Relaxed structures: Cmcm ScGe(111) on I4/mcm FeSn2(101)

2 cells of ScGe(111) on 1 of FeSn2(101), with [11-2] along [010]; the film is strained by −0.4% and −3.3% in the plane and +0.6% along its normal. The learned potential PET-MAD placed the film on the substrate, for up to three pairs of terminations. DFT then relaxed up to 6 Å on each side of the interface, with the rest of the substrate held and the rest of the film rigid, and the same atoms of each slab alone.

The interface (12 Fe, 20 Ge, 20 Sc and 24 Sn atoms), relaxed in r2SCAN+rVV10:
76
Lattice="6.5547 0 0 0 8.4278 0 0 0 38.4" pbc="T T F"
Sn 4.334 2.384 6.955
Sn 1.056 6.597 6.955
Fe 0 0.73 7.321
Fe 3.277 4.943 7.321
Sn 1.056 3.289 7.687
Sn 4.334 7.503 7.687
Sn 2.221 0.719 9.015
Sn 5.498 4.932 9.015
Fe 3.277 3.278 9.381
Fe 0 7.492 9.381
Sn 5.498 1.624 9.747
Sn 2.221 5.838 9.747
Sn 1.056 3.268 11.075
Sn 4.334 7.481 11.075
Fe 3.277 1.613 11.441
Fe 0 5.827 11.441
Sn 4.334 4.173 11.807
Sn 1.056 8.387 11.807
Sn 5.481 1.587 13.16
Sn 2.204 5.801 13.16
Fe 6.542 4.167 13.501
Fe 3.264 8.38 13.501
Sn 2.222 2.502 13.904
Sn 5.5 6.716 13.904
Sn 4.318 4.154 15.177
Sn 1.041 8.368 15.177
Fe 6.545 2.486 15.543
Fe 3.268 6.7 15.543
Sn 4.322 0.83 16.028
Sn 1.045 5.044 16.028
Sn 2.197 2.485 17.327
Sn 5.474 6.699 17.327
Fe 0.03 0.835 17.587
Fe 3.307 5.049 17.587
Sn 5.543 3.43 17.896
Sn 2.266 7.644 17.896
Ge 5.721 1.348 19.873
Ge 2.443 5.562 19.873
Sc 1.179 3.166 20.065
Sc 4.456 7.38 20.065
Sc 4.54 3.991 20.603
Sc 1.262 8.205 20.603
Ge 3.334 1.526 20.674
Ge 0.057 5.739 20.674
Sc 5.649 1.59 22.647
Ge 0.346 3.997 22.56
Sc 2.372 5.804 22.647
Ge 3.623 8.211 22.56
Sc 2.474 2.408 23.267
Sc 5.752 6.622 23.267
Ge 1.198 0.018 23.386
Ge 4.475 4.231 23.386
Ge 4.81 2.413 25.193
Ge 1.533 6.627 25.193
Sc 3.536 0.026 25.318
Sc 0.259 4.239 25.318
Sc 0.372 0.854 25.923
Sc 3.649 5.068 25.923
Ge 2.373 2.679 26.05
Ge 5.651 6.893 26.05
Ge 2.708 0.871 27.848
Ge 5.985 5.085 27.848
Sc 4.708 2.693 27.982
Sc 1.431 6.907 27.982
Sc 1.534 3.522 28.574
Sc 4.811 7.736 28.574
Ge 0.278 1.107 28.661
Ge 3.555 5.321 28.661
Sc 2.661 1.141 30.598
Ge 3.818 3.6 30.644
Sc 5.938 5.355 30.598
Ge 0.541 7.814 30.644
Sc 5.966 1.912 31.117
Sc 2.689 6.126 31.117
Ge 1.439 3.65 31.446
Ge 4.716 7.864 31.446

The slab of I4/mcm FeSn2(101) alone (12 Fe and 24 Sn atoms), relaxed in r2SCAN+rVV10:
36
Lattice="6.5547 0 0 0 8.4278 0 0 0 25.6" pbc="T T F"
Sn 4.334 2.384 7.284
Sn 1.056 6.597 7.284
Fe 0 0.73 7.65
Fe 3.277 4.943 7.65
Sn 1.056 3.289 8.016
Sn 4.334 7.503 8.016
Sn 2.221 0.719 9.344
Sn 5.498 4.932 9.344
Fe 3.277 3.278 9.71
Fe 0 7.492 9.71
Sn 5.498 1.624 10.076
Sn 2.221 5.838 10.076
Sn 1.056 3.268 11.404
Sn 4.334 7.481 11.404
Fe 3.277 1.613 11.77
Fe 0 5.827 11.77
Sn 4.334 4.173 12.136
Sn 1.056 8.387 12.136
Sn 5.468 1.592 13.5
Sn 2.19 5.806 13.5
Fe 6.533 4.188 13.798
Fe 3.256 8.402 13.798
Sn 2.231 2.522 14.256
Sn 5.508 6.736 14.256
Sn 4.342 4.153 15.503
Sn 1.065 8.367 15.503
Fe 6.548 2.511 15.823
Fe 3.271 6.725 15.823
Sn 4.247 0.833 16.402
Sn 0.97 5.047 16.402
Fe 0.019 0.903 17.749
Fe 3.297 5.117 17.749
Sn 2.076 2.555 17.823
Sn 5.354 6.769 17.823
Sn 5.231 3.192 18.3
Sn 1.953 7.406 18.3

The strained slab of Cmcm ScGe(111) alone (20 Ge and 20 Sc atoms), relaxed in r2SCAN+rVV10:
40
Lattice="6.5547 0 0 0 8.4278 0 0 0 25.6" pbc="T T F"
Ge 5.727 1.493 6.941
Ge 2.449 5.707 6.941
Sc 1.218 3.226 7.302
Sc 4.496 7.44 7.302
Ge 3.35 1.519 7.698
Ge 0.072 5.733 7.699
Sc 4.514 3.981 7.831
Sc 1.237 8.195 7.831
Sc 5.658 1.594 9.813
Ge 0.369 4.006 9.756
Sc 2.381 5.808 9.813
Ge 3.647 8.22 9.756
Sc 2.487 2.413 10.422
Sc 5.764 6.627 10.422
Ge 1.209 0.022 10.565
Ge 4.487 4.236 10.565
Ge 4.81 2.423 12.372
Ge 1.533 6.637 12.372
Sc 3.535 0.035 12.496
Sc 0.258 4.249 12.496
Sc 0.371 0.864 13.101
Sc 3.649 5.078 13.101
Ge 2.373 2.689 13.228
Ge 5.651 6.903 13.228
Ge 2.708 0.88 15.026
Ge 5.985 5.094 15.026
Sc 4.708 2.703 15.16
Sc 1.431 6.917 15.16
Ge 0.278 1.116 15.839
Sc 1.534 3.532 15.752
Ge 3.555 5.33 15.839
Sc 4.811 7.746 15.752
Sc 2.66 1.151 17.776
Ge 3.818 3.609 17.822
Sc 5.938 5.365 17.776
Ge 0.54 7.823 17.822
Sc 5.966 1.922 18.295
Sc 2.688 6.136 18.295
Ge 1.438 3.659 18.624
Ge 4.716 7.873 18.624
